Relaxed crystal structures

Rb2HgSnS4 (I-42m), relaxed in r2SCAN+rVV10:
{"group": "I-42m", "cell": {"a": 7.948, "c": 6.861}, "sites": [["Rb", "4c", 0, 0.5, 0], ["Hg", "2a", 0, 0, 0], ["Sn", "2b", 0, 0, 0.5], ["S", "8i", 0.1638, 0.1638, 0.2713]]}

Ag2SnTeSe2 (Cc), relaxed in r2SCAN+rVV10:
{"group": "Cc", "cell": {"a": 7.39, "b": 13.117, "c": 7.54, "beta": 107.44}, "sites": [["Ag", "4a", 0.37, 0.2501, 0.63], ["Ag", "4a", 0.4392, 0.4082, 0.1707], ["Sn", "4a", 0.3699, 0.0904, 0.1151], ["Te", "4a", 0.0321, 0.4151, 0.0061], ["Se", "4a", 0.0131, 0.0818, 0.0297], ["Se", "4a", 0.5002, 0.2459, -0.0024]]}
